Relaxed structures: Fm-3m SrS(100) on F-43m CdS(100)

2 cells of SrS(100) on 2 of CdS(100), with [010] along [001]; the film is strained by −2.7% and −2.7% in the plane and +1.1% along its normal. The learned potential PET-MAD placed the film on the substrate, for up to three pairs of terminations. DFT then relaxed up to 6 Å on each side of the interface, with the rest of the substrate held and the rest of the film rigid, and the same atoms of each slab alone.

The interface (16 Cd, 28 S and 12 Sr atoms), relaxed in r2SCAN+rVV10:
56
Lattice="4.1451 4.1451 0 -4.1451 4.1451 0 0 0 53.76" pbc="T T F"
Cd 0.002 8.282 7.407
S -1.817 4.143 7.607
S 1.823 4.144 7.611
Cd -2.072 2.071 9.101
Cd -2.072 6.214 9.098
S 0.001 2.061 10.583
S 0 6.23 10.583
Cd 0 0 12.033
Cd 0 4.145 12.033
S -2.072 4.145 13.498
S 2.072 4.145 13.498
Cd -2.072 2.072 14.964
Cd 2.073 2.073 14.964
S 0 2.072 16.429
S 0 6.218 16.429
Cd 0 0 17.895
Cd 0 4.145 17.895
S -2.072 4.145 19.36
S 2.072 4.145 19.36
Cd -2.072 2.072 20.826
Cd 2.072 2.072 20.826
S 0 2.072 22.291
S 0 6.218 22.291
Cd 0 0 23.757
Cd 0 4.145 23.757
S -2.062 4.144 25.237
S 2.064 4.144 25.179
Cd 2.026 2.126 26.677
Cd 2.026 6.161 26.679
S -0.017 1.854 28.143
S -0.018 6.439 28.143
Cd -0.497 4.146 28.753
S -1.594 4.145 31.125
Sr 0.391 1.971 31.197
Sr 0.392 6.319 31.199
S 2.357 4.145 31.268
S 0.397 2.042 34.22
Sr -1.646 4.145 34.248
Sr 2.443 4.145 34.225
S 0.397 6.247 34.22
Sr 0.396 2.072 37.258
S -1.676 4.144 37.258
S 2.469 4.144 37.258
Sr 0.396 6.217 37.258
S 0.396 2.072 40.302
Sr -1.676 4.144 40.302
Sr 2.469 4.144 40.302
S 0.396 6.217 40.302
Sr 0.4 2.075 43.348
S -1.672 4.15 43.331
S 2.473 4.15 43.331
Sr 0.4 6.22 43.348
Sr -1.671 4.148 46.32
Sr 2.474 4.148 46.32
S 0.402 2.076 46.363
S 0.401 6.221 46.363

The strained slab of Fm-3m SrS(100) alone (12 S and 12 Sr atoms), relaxed in r2SCAN+rVV10:
24
Lattice="4.1451 4.1451 0 -4.1451 4.1451 0 0 0 28.8" pbc="T T F"
S -1.674 4.147 6.818
S 2.469 4.147 6.815
Sr 0.398 2.073 6.861
Sr 0.397 6.22 6.862
Sr -1.677 4.146 9.834
Sr 2.466 4.146 9.832
S 0.394 2.074 9.852
S 0.394 6.22 9.852
Sr 0.394 2.071 12.88
S -1.679 4.144 12.88
S 2.466 4.144 12.88
Sr 0.394 6.216 12.88
S 0.394 2.071 15.925
Sr -1.679 4.144 15.925
Sr 2.466 4.144 15.925
S 0.394 6.216 15.925
Sr 0.397 2.075 18.971
S -1.675 4.149 18.953
S 2.47 4.149 18.953
Sr 0.397 6.22 18.971
Sr -1.673 4.147 21.943
Sr 2.472 4.147 21.943
S 0.399 2.076 21.985
S 0.399 6.221 21.985

The interface (16 Cd, 28 S and 12 Sr atoms), relaxed in r2SCAN+rVV10:
56
Lattice="4.1451 4.1451 0 -4.1451 4.1451 0 0 0 56" pbc="T T F"
S 1.972 4.136 7.204
Cd 2.097 2.537 8.963
Cd 2.101 5.748 8.951
S 0.008 2.068 10.366
S 0.016 6.221 10.362
Cd -4.126 4.144 11.839
Cd -0.021 4.146 11.834
S -2.072 4.145 13.292
S 2.072 4.145 13.292
Cd -2.072 2.072 14.758
Cd 2.073 2.073 14.758
S 0 2.072 16.223
S 0 6.218 16.223
Cd 0 0 17.689
Cd 0 4.145 17.689
S -2.072 4.145 19.154
S 2.072 4.145 19.154
Cd -2.072 2.072 20.62
Cd 2.072 2.072 20.62
S 0 2.072 22.085
S 0 6.218 22.085
Cd 0 0 23.551
Cd 0 4.145 23.551
S -2.072 4.145 25.016
S 2.072 4.145 25.016
Cd 2.071 2.084 26.474
Cd 2.071 6.205 26.475
S -0.001 2.069 27.951
S -0.003 6.214 27.951
Cd -3.762 4.144 29.378
Cd -0.387 4.144 29.377
S -2.074 4.116 31.076
Sr -2.068 2.086 33.604
S 0.089 4.103 33.615
S 4.065 4.103 33.615
Sr -2.068 6.121 33.603
Sr 0.022 4.102 36.621
S -2.068 6.154 36.615
S 2.077 6.195 36.615
Sr -0.013 8.247 36.621
S 0.004 4.102 39.651
Sr -2.068 6.174 39.651
Sr 2.077 6.174 39.651
S 0.004 8.247 39.651
Sr 0.004 4.102 42.695
S -2.068 6.174 42.695
S 2.077 6.174 42.695
Sr 0.004 8.247 42.695
S 0.008 4.107 45.724
Sr -2.065 6.178 45.742
Sr 2.08 6.178 45.742
S 0.008 8.252 45.724
Sr 0.01 4.105 48.714
Sr 0.01 8.25 48.714
S -2.063 6.179 48.756
S 2.082 6.179 48.756
